Relaxed structures: amorphous As27Ge27S26Se20

A learned potential made each cell by melting and quenching, and DFT then relaxed it at 0 K.

A cell of the glass, with its volume free (As26Ge26S25Se19), relaxed in r2SCAN+rVV10:
96
Lattice="13.6214 0 0 0 13.6214 0 0 0 13.6214" pbc="T T T"
Se 6.655 2.674 0.1
As 9.195 11.363 0.068
S 12.108 6.649 0.167
As 12.676 10.493 0.244
As 2.258 11.673 0.168
As 12.636 0.11 0.46
Ge 4.934 6.237 0.79
Se 3.552 8.238 0.766
Ge 2.419 0.233 1.199
Se 9.595 9.272 1.16
As 11.164 12.008 1.473
S 3.565 4.753 1.616
Ge 5.795 12.82 1.688
Ge 1.832 6.464 1.765
As 0.975 10.48 1.893
Se 6.723 7.12 2.136
S 5.734 10.621 2.05
S 7.867 13.53 2.17
As 0.381 0.645 2.504
S 9.574 4.656 2.579
Se 4.163 0.477 2.816
Se 13.128 4.519 2.79
As 10.049 2.44 3.343
Se 6.296 3.353 3.529
Ge 7.493 5.392 3.534
As 0.339 12.139 3.559
S 11.313 7.779 3.69
Ge 11.259 5.588 3.865
As 2.519 6.78 4.236
Ge 6.301 10.512 4.187
Ge 7.941 13.537 4.412
S 8.383 9.84 4.558
Se 10.29 13.043 4.643
Ge 0.879 5.019 4.723
Ge 8.018 2.278 4.771
Se 1.212 8.723 4.885
S 4.838 9.108 5.018
As 11.815 2.595 5.123
S 1.793 3.024 5.151
Se 6.034 12.55 5.361
S 7.928 6.214 5.536
Ge 12.691 7.965 5.498
As 4.486 5.162 5.63
As 11.005 4.727 6.126
As 10.857 0.796 6.599
As 13.161 5.82 6.622
Se 13.108 13.452 6.574
Ge 6.643 4.655 6.735
Se 4.475 1.546 6.764
Ge 8.148 9.703 6.833
As 11.655 9.806 6.762
As 3.096 3.493 6.981
Ge 2.802 13.267 7.041
Se 8.09 2.784 7.087
Ge 5.642 9.066 7.141
S 9.96 8.396 7.368
Ge 4.532 6.814 7.526
As 1.804 9.654 7.911
Se 8.551 11.74 7.974
As 4.669 11.209 8.199
S 13.527 3.028 8.475
Ge 13.583 0.767 8.719
Se 13.117 9.573 8.724
As 2.44 7.335 8.755
Se 5.995 5.427 8.886
S 2.04 0.207 9.224
Ge 6.6 12.263 9.472
S 7.661 8.175 9.802
As 3.004 10.606 9.931
Se 12.372 6.18 9.986
Se 11.819 13.34 9.974
S 10.288 3.278 10.086
Ge 12.432 3.828 10.25
As 4.082 8.407 10.3
S 5.353 1.834 10.658
Ge 7.457 10.253 10.769
Ge 10.561 1.341 11.174
S 10.889 9.02 11.209
As 9.803 10.97 11.323
As 7.36 2.559 11.401
S 8.524 0.521 11.477
Ge 7.141 7.409 11.825
S 0.707 8.839 11.875
Ge 13.447 6.782 12.008
S 13.358 2.982 12.129
Se 5.43 5.744 12.124
Ge 2.672 7.748 12.149
S 1.756 5.674 12.228
As 0.249 12.273 12.466
S 8.853 6.232 12.657
S 6.548 9.348 12.715
Ge 4.927 1.328 12.781
Ge 10.351 7.85 13.024
S 2.791 1.72 13.129
S 5.564 12.812 13.083
As 11.555 2.205 13.259

A cell of the glass, with its volume free (As28Ge28S27Se21), relaxed in r2SCAN+rVV10:
104
Lattice="13.9707 0 0 0 13.9707 0 0 0 13.9707" pbc="T T T"
As 7.03 8.078 0.105
Se 8.763 11.643 0.47
As 4.933 0.897 0.568
As 4.786 8.911 0.91
Se 12.303 7.686 1.126
Se 1.812 12.572 1.119
Ge 9.325 4.833 1.397
Ge 0.252 10.775 1.487
S 7.129 4.608 1.63
As 11.896 11.617 1.618
Ge 6.739 12.11 1.598
S 10.376 2.836 1.71
Se 4.057 2.906 1.68
S 6.58 0.349 2.009
Se 13.692 4.405 2.103
Se 8.079 8.176 2.253
S 1.735 7.539 2.649
Ge 13.656 6.688 2.802
S 13.586 0.922 2.963
Ge 6.029 9.113 3.032
Se 10.908 10.007 3.062
Ge 11.614 3.972 3.18
S 10.285 5.778 3.22
As 2.991 12.645 3.189
Se 9.864 0.041 3.421
Ge 1.004 9.52 3.531
Ge 12.136 13.251 3.461
As 4.741 5.985 3.703
Ge 3.093 2.321 3.799
As 7.029 5.088 3.847
Se 6.559 11.284 3.811
S 3.003 10.542 3.917
Ge 1.449 0.463 4.246
As 1.932 4.457 4.248
As 6.726 2.688 4.342
S 5.196 7.959 4.774
S 12.947 6.943 4.916
S 12.067 3.318 5.273
Ge 11.885 10.288 5.251
S 12.649 12.417 5.465
As 9.881 0.891 5.686
As 4.672 2.607 5.748
Se 8.97 7.983 5.74
Se 8.652 2.964 5.789
Ge 0.342 3.443 5.808
As 3.834 4.952 5.798
Ge 13.926 8.935 5.858
Ge 10.854 6.197 6.378
As 9.644 10.22 6.445
Se 8.086 13.402 6.382
Se 0.908 1.211 6.494
Se 5.531 10.889 6.899
Ge 4.348 13.28 6.889
Ge 3.016 10.22 7.223
S 2.244 12.363 7.27
S 0.237 4.874 7.532
S 6.751 5.823 7.549
As 7.304 8.021 7.623
S 11.947 7.597 7.864
Ge 10.516 9.202 8.51
Ge 8.801 13.635 8.607
Ge 2.149 4.234 8.693
S 11.039 13.894 8.716
Se 3.32 6.707 8.841
Se 11.813 3.403 9.109
Ge 6.135 11.602 9.097
S 5.182 13.559 9.166
Ge 5.494 5.667 9.427
S 5.394 3.432 9.515
As 13.85 10.52 9.504
S 8.242 1.577 9.631
As 9.352 5.695 9.628
As 8.679 8.089 9.726
S 8.294 11.759 9.709
Ge 3.352 10.095 9.825
As 0.35 8.124 9.94
Ge 10.447 1.692 9.994
S 0.193 0.955 10.243
As 11.492 10.735 10.195
As 11.705 5.47 10.368
S 5.55 9.879 10.406
S 1.186 4.567 10.868
As 2.633 7.95 10.908
Se 2.856 12.048 11.286
Ge 1.308 2.482 11.506
As 6.318 6.508 11.615
S 3.329 1.588 11.716
Ge 4.918 3.147 11.694
As 8.234 4.87 11.715
Ge 0.685 11.396 11.655
Se 11.161 9.192 12.033
Ge 13.021 0.73 12.134
Ge 13.311 8.222 12.145
Se 10.712 1.215 12.297
As 11.635 4.716 12.737
Se 4.539 5.29 12.682
S 13.064 12.559 12.748
As 7.434 10.343 12.91
Se 6.506 1.95 12.993
As 9.699 6.146 13.294
S 0.78 9.698 13.293
S 0.229 2.114 13.434
As 13.473 6.245 13.514
As 5.242 11.152 13.876

A cell of the glass, with its volume free (As26Ge26S25Se19), relaxed in r2SCAN+rVV10:
96
Lattice="13.655 0 0 0 13.655 0 0 0 13.655" pbc="T T T"
As 3.571 2.076 0.266
Ge 1.368 5.916 0.286
Ge 7.36 9.855 0.303
Ge 12.542 5.947 0.409
As 0.105 13.27 0.738
Se 8.952 11.81 0.81
As 5.18 7.303 0.933
S 8.69 5.755 1.037
As 5.192 11.372 1.024
Se 11.788 3.848 1.314
As 4.581 4.897 1.282
As 11.644 8.041 1.444
S 6.937 1.185 1.608
As 1.079 10.168 1.802
S 2.481 5.026 2.042
Ge 6.997 12.647 2.091
Ge 7.248 7.036 2.241
As 12.785 11.614 2.267
Ge 10.059 4.87 2.542
Se 8.255 9.13 2.474
As 1.12 0.884 2.618
As 3.301 13.255 2.555
As 3.713 7.934 2.797
Se 0.037 8.242 2.822
S 10.422 0.139 3.228
As 4.655 10.105 3.505
As 2.28 11.28 3.731
Se 8.653 3.434 3.751
S 10.948 6.314 4.028
As 0.148 12.918 4.147
S 7.019 6.202 4.295
Ge 10.317 1.992 4.463
As 7.021 12.157 4.506
S 12.417 2.732 4.623
Ge 5.008 7.098 4.711
As 3.681 0.213 5.008
Ge 6.13 0.836 5.043
Ge 9.282 12.888 4.978
As 4.952 3.62 5.091
S 3.034 2.371 5.308
Ge 12.218 4.887 5.251
Se 0.816 5.538 5.289
S 1.288 9.208 5.588
Se 10.826 11.207 5.678
As 5.287 9.285 5.782
S 3.994 5.548 5.969
S 9.261 1.146 6.248
As 0.342 7.45 6.728
Ge 3.113 9.209 6.915
As 11.966 0.729 7.317
S 11.327 4.866 7.287
Ge 5.88 3.116 7.389
Se 6.032 0.759 7.56
Se 7.912 4.388 7.653
Ge 10.221 10.382 7.82
Se 9.795 7.975 7.898
Se 0.461 13.492 7.96
As 2.448 7.121 8.129
Ge 12.259 3.072 8.278
Se 3.204 11.159 8.262
S 0.784 3.507 8.631
Se 6.057 7.773 8.585
Se 8.179 11.078 8.795
S 12.097 10.429 8.967
S 10.86 13.579 9.134
Ge 12.049 8.09 9.229
Se 4.736 4.137 9.257
Ge 6.644 5.564 9.29
Ge 1.169 1.468 9.447
Ge 8.032 8.764 9.521
As 9.404 1.61 9.619
S 1.656 8.102 10.033
Se 3.371 0.88 10.058
Se 11.062 3.216 10.323
Ge 2.586 10.205 10.324
Se 0.776 11.397 11.315
Se 7.776 5.712 11.387
S 0.356 1.608 11.628
S 6.745 1.933 11.646
Ge 11.046 7.927 11.597
S 4.273 9.734 11.637
Ge 3.563 7.442 11.685
S 11.936 5.873 11.928
Ge 8.503 8.016 11.899
As 8.903 1.421 12.122
S 1.996 4.673 12.15
S 11.296 12.519 12.124
As 9.051 12.577 12.082
Ge 2.411 0.735 12.246
As 4.119 4.115 12.596
S 5.556 12.544 12.695
Ge 12.017 0.896 12.987
S 12.006 9.23 13.213
As 2.025 12.149 13.213
Ge 5.704 0.995 13.403
S 2.08 7.943 13.41

A cell of the glass, with its volume free (As28Ge28S27Se21), relaxed in r2SCAN+rVV10:
104
Lattice="14.1423 0 0 0 14.1423 0 0 0 14.1423" pbc="T T T"
Ge 10.074 10.392 0.015
S 0.926 8.554 0.272
As 4.146 7.309 0.414
As 1.295 6.284 0.589
As 6.598 12.464 0.634
As 4.34 11.561 0.758
Ge 5.81 0.577 1.008
Se 7.662 2.055 0.999
Se 11.177 2.488 1.082
As 6.286 8.371 1.08
As 1.101 0.049 1.202
Ge 12.381 4.447 1.616
As 8.528 5.402 1.792
As 11.824 8.168 2.014
Se 9.253 10.193 2.284
Ge 3.138 13.159 2.296
Ge 4.973 9.92 2.449
Se 13.575 13.041 2.448
As 10.878 6.1 2.656
S 4.48 0.785 2.77
S 0.971 6.389 2.808
Ge 7.567 11.843 2.806
Ge 7.747 3.408 3.031
As 7.213 7.087 3.005
Se 10.328 13.54 3.06
S 3.071 8.98 3.226
Ge 10.923 1.675 3.291
As 5.141 5.813 3.447
As 14 4.49 3.558
S 6.157 10.729 4.14
As 8.183 13.854 4.071
S 9.307 2.684 4.457
S 2.782 12.529 4.497
Ge 0.123 0.144 4.582
S 12.668 2.017 4.566
As 5.801 3.698 4.551
As 12.419 6.101 4.687
Se 14.113 9.762 4.68
Ge 2.223 10.387 4.718
S 2.613 2.411 5.193
Se 4.738 7.033 5.458
S 8.485 7.522 6.131
S 5.69 1.015 6.168
Se 11.311 4.697 6.227
As 8.733 12.904 6.334
S 7.043 4.219 6.379
Se 12.841 13.165 6.355
As 1.691 3.943 6.594
Ge 6.608 6.385 6.737
Ge 13.444 10.941 6.655
Ge 3.712 1.612 6.994
S 2.709 9.584 6.976
S 4.959 11.911 7.05
Se 11.298 9.954 7.072
Se 9.627 0.842 7.207
Ge 10.101 6.444 7.301
S 0.001 2.596 7.374
Ge 6.532 13.447 7.388
As 11.996 7.866 8.022
Se 3.456 3.634 8.247
Se 2.583 14.047 8.229
As 0.859 9.833 8.331
Se 8.005 9.693 8.511
Ge 4.323 10.507 8.669
Se 5.665 6.631 8.896
Se 9.188 5.123 9.022
Ge 9.272 0.238 9.46
Ge 0.319 2.415 9.542
As 6.781 0.226 9.688
Ge 6.05 8.825 9.791
Ge 2.213 11.27 9.919
Se 10.194 12.298 10.088
As 2.346 1.152 10.29
Ge 8.189 11.154 10.303
S 0.088 4.463 10.411
Se 11.429 8.111 10.362
S 13.153 13.153 10.369
Ge 12.664 1.185 10.627
Ge 9.558 6.691 10.749
Se 10.369 1.857 10.784
S 6.397 12.47 10.795
S 5.365 3.618 11.052
Ge 1.123 13.24 11.186
S 2.874 6.27 11.351
S 2.593 9.754 11.771
As 7.626 7.788 11.908
S 13.436 10.315 11.853
Ge 4.346 7.976 12.027
Ge 6.456 1.954 12.189
As 0.642 8.545 12.177
Ge 3.857 4.583 12.39
Ge 0.205 3.799 12.538
S 9.798 5.308 12.538
Se 7.972 10.121 12.531
Se 13.368 1.654 12.857
S 2.288 3.154 13.152
S 4.649 1.019 13.287
S 11.207 12.269 13.628
As 1.19 12.439 13.583
As 13.231 5.59 13.769
As 9.165 7.061 13.817
As 11.346 8.32 13.777
S 5.192 5.373 14.027
As 13.218 11.209 13.985

A cell of the glass, with its volume free (As26Ge26S25Se19), relaxed in r2SCAN+rVV10:
96
Lattice="13.642 0 0 0 13.642 0 0 0 13.642" pbc="T T T"
As 11.856 0.086 0.174
As 0.499 10.804 0.164
S 10.706 4.307 0.612
Ge 4.765 4.661 0.622
Se 13.139 2.005 0.748
Se 3.095 6.311 0.869
Se 2.689 11.152 1.16
Ge 9.193 5.88 1.343
As 0.314 8.517 1.255
Se 9.665 0.226 1.405
Ge 1.336 0.356 1.386
As 4.241 8.344 1.541
As 11.475 8.755 1.458
As 7.553 9.84 1.507
S 13.007 12.232 1.545
As 7.752 3.855 1.739
Se 0.295 5.365 1.964
As 6.638 7.611 2.081
As 10.952 3.109 2.525
S 4.887 0.877 2.633
S 5.783 4.548 2.617
Ge 6.937 13.432 2.607
As 5.766 11.091 2.671
As 10.473 7.152 3.113
Ge 11.996 5.197 3.34
S 0.777 8.829 3.438
Se 2.312 2.564 3.515
Ge 2.929 8.216 3.68
Se 8.865 3.697 3.829
Ge 9.963 13.486 3.762
Ge 1.439 4.666 3.907
Se 10.569 11.197 4.048
S 6.622 7.704 4.335
Ge 4.646 2.281 4.388
S 11.736 1.067 4.483
Se 0.761 12.15 4.644
S 7.97 0.128 4.687
Ge 5.744 9.767 4.734
S 2.924 6.152 4.836
Se 13.198 4.86 5.491
Se 3.503 9.585 5.539
Ge 12.321 11.482 5.584
Se 3.944 13.59 6.064
S 12.467 9.328 6.193
Ge 0.938 7.031 6.264
Ge 8.647 8.558 6.294
S 6.896 10.314 6.642
Ge 1.632 13.142 6.598
Ge 11.946 1.027 6.749
S 0.583 1.433 6.947
S 7.946 6.625 7.39
S 11.694 12.521 7.44
S 6.77 1.509 7.565
As 5.695 6.697 7.584
Ge 4.564 1.378 7.929
As 3.378 3.53 7.935
As 10.607 2.584 7.973
S 1.584 11.615 8.247
S 1.563 5.99 8.256
Ge 11.736 9.206 8.281
S 11.664 6.972 8.403
S 9.544 9.767 8.466
Ge 5.679 10.361 8.734
Ge 5.379 4.572 8.912
As 7.41 3.095 9.01
Ge 3.609 11.782 9.249
As 13.446 3.212 9.305
Ge 13.521 6.606 9.597
As 10.594 0.914 9.743
As 5.946 8.015 9.668
As 7.434 11.883 9.731
As 2.222 2.696 10.016
As 3.942 0.392 10.069
As 12.772 10.315 10.216
As 9.099 8.374 10.262
Se 12.884 1.255 10.574
Se 0.724 8.59 10.63
Se 3.931 7.594 10.879
Se 12.889 4.846 11.038
Ge 6.169 13.56 11.004
Ge 4.595 5.328 11.111
S 3.333 10.733 11.248
As 7.164 2.169 11.35
Ge 8.059 10.292 11.488
Se 9.54 2.103 11.602
Ge 10.973 9.36 11.589
As 2.491 4.273 11.905
S 9.878 11.074 12.575
S 1.808 0.186 12.68
S 6.228 5.335 12.705
Ge 3.434 12.335 12.833
As 11.429 7.395 13.029
Se 6.382 9.558 13.042
S 9.182 7.111 13.082
S 5.527 13.091 13.141
Se 3.617 2.764 13.468

A cell of the glass, with its volume free (As28Ge28S27Se21), relaxed in r2SCAN+rVV10:
104
Lattice="14.0373 0 0 0 14.0373 0 0 0 14.0373" pbc="T T T"
S 2.554 13.388 0.009
S 7.632 10.343 0.509
Ge 9.236 4.512 0.707
Ge 6.995 2.341 0.813
Ge 12.379 1.432 0.871
S 0.497 2.437 1.024
Ge 11.531 7.392 1.108
Se 9.957 13.147 1.301
S 7.183 4.443 1.715
Ge 9.28 10.904 1.911
Ge 1.646 12.485 1.906
As 0.386 6.253 2.132
S 3.827 7.271 2.057
Se 11.205 9.619 2.189
S 10.807 4.365 2.266
Se 6.799 0.565 2.383
Se 3.511 10.925 2.448
As 2.7 5.442 2.64
Ge 13.156 12.136 2.556
As 9.163 0.754 2.809
S 0.495 8.395 2.833
S 12.808 0.519 3.158
As 0.597 1.927 3.182
Ge 2.684 8.852 3.212
Se 2.369 0.247 3.482
Ge 9.219 4.684 3.905
S 8.629 10.731 4.04
S 9.157 7.043 4.123
As 6.605 11.708 4.284
S 13.915 11.468 4.637
As 5.696 8.302 4.926
Se 7.353 3.019 5.086
Ge 2.713 5.911 5.066
As 9.559 13.809 5.064
As 5.815 1.092 5.413
S 4.501 4.546 5.384
Ge 0.799 13.4 5.508
Se 11.028 3.813 5.633
As 3.291 8.272 5.567
Ge 9.345 2.051 5.999
S 5.941 10.31 5.95
As 11.742 8.719 6.077
As 7.36 13.303 6.093
Se 0.817 5.088 6.231
Ge 8.839 6.941 6.284
Se 2.974 12.345 6.277
S 9.618 9.01 6.968
Se 6.519 7.317 7.091
Se 0.876 8.727 7.282
Ge 2.471 1.991 7.419
Ge 5.178 5.183 7.403
As 10.102 5.205 7.536
As 12.103 6.692 7.643
As 4.994 1.555 7.689
Ge 1.899 10.872 7.733
Se 12.784 1.306 7.919
Ge 12.927 9.898 7.951
S 9.016 1.976 8.203
Ge 2.016 4.459 8.315
S 13.959 11.874 8.342
S 10.168 12.564 8.386
S 3.521 6.203 8.456
Ge 10.709 0.641 8.823
As 6.209 3.376 8.847
As 5.524 13.465 8.924
Ge 10.519 7.993 8.997
S 3.548 10.209 9.1
As 1.886 0.263 9.241
S 7.441 10.545 9.298
Se 8.68 6.851 9.763
S 11.697 9.663 9.857
Ge 8.657 12.236 10.048
Ge 13 1.903 10.271
S 4.497 3.37 10.304
As 12.687 4.337 10.256
Se 7.221 0.018 10.543
Se 0.643 7.355 10.532
As 1.031 4.941 10.621
As 3.859 13.911 10.642
As 5.81 7.533 10.875
Ge 3.332 11.515 10.921
S 11.081 0.94 10.987
As 1.139 1.421 11.285
Ge 6.716 9.766 11.29
As 0.936 11.16 11.479
Se 7.881 3.85 11.711
Ge 11.11 6.572 11.841
S 9.717 11.799 11.965
Ge 5.564 3.709 12.259
As 3.963 8.37 12.344
Se 12.097 4.416 12.576
Ge 0.8 13.373 12.632
As 8.832 9.836 12.675
As 4.854 10.687 12.652
Ge 0.34 7.93 12.843
S 12.191 8.412 13.079
S 4.477 5.369 13.252
As 5.867 7.155 13.311
As 9.021 2.499 13.362
Se 5.05 1.86 13.618
Se 1.347 9.982 13.558
Se 12.762 13.315 13.66
Se 9.39 6.738 13.818
S 1.065 6.188 13.989
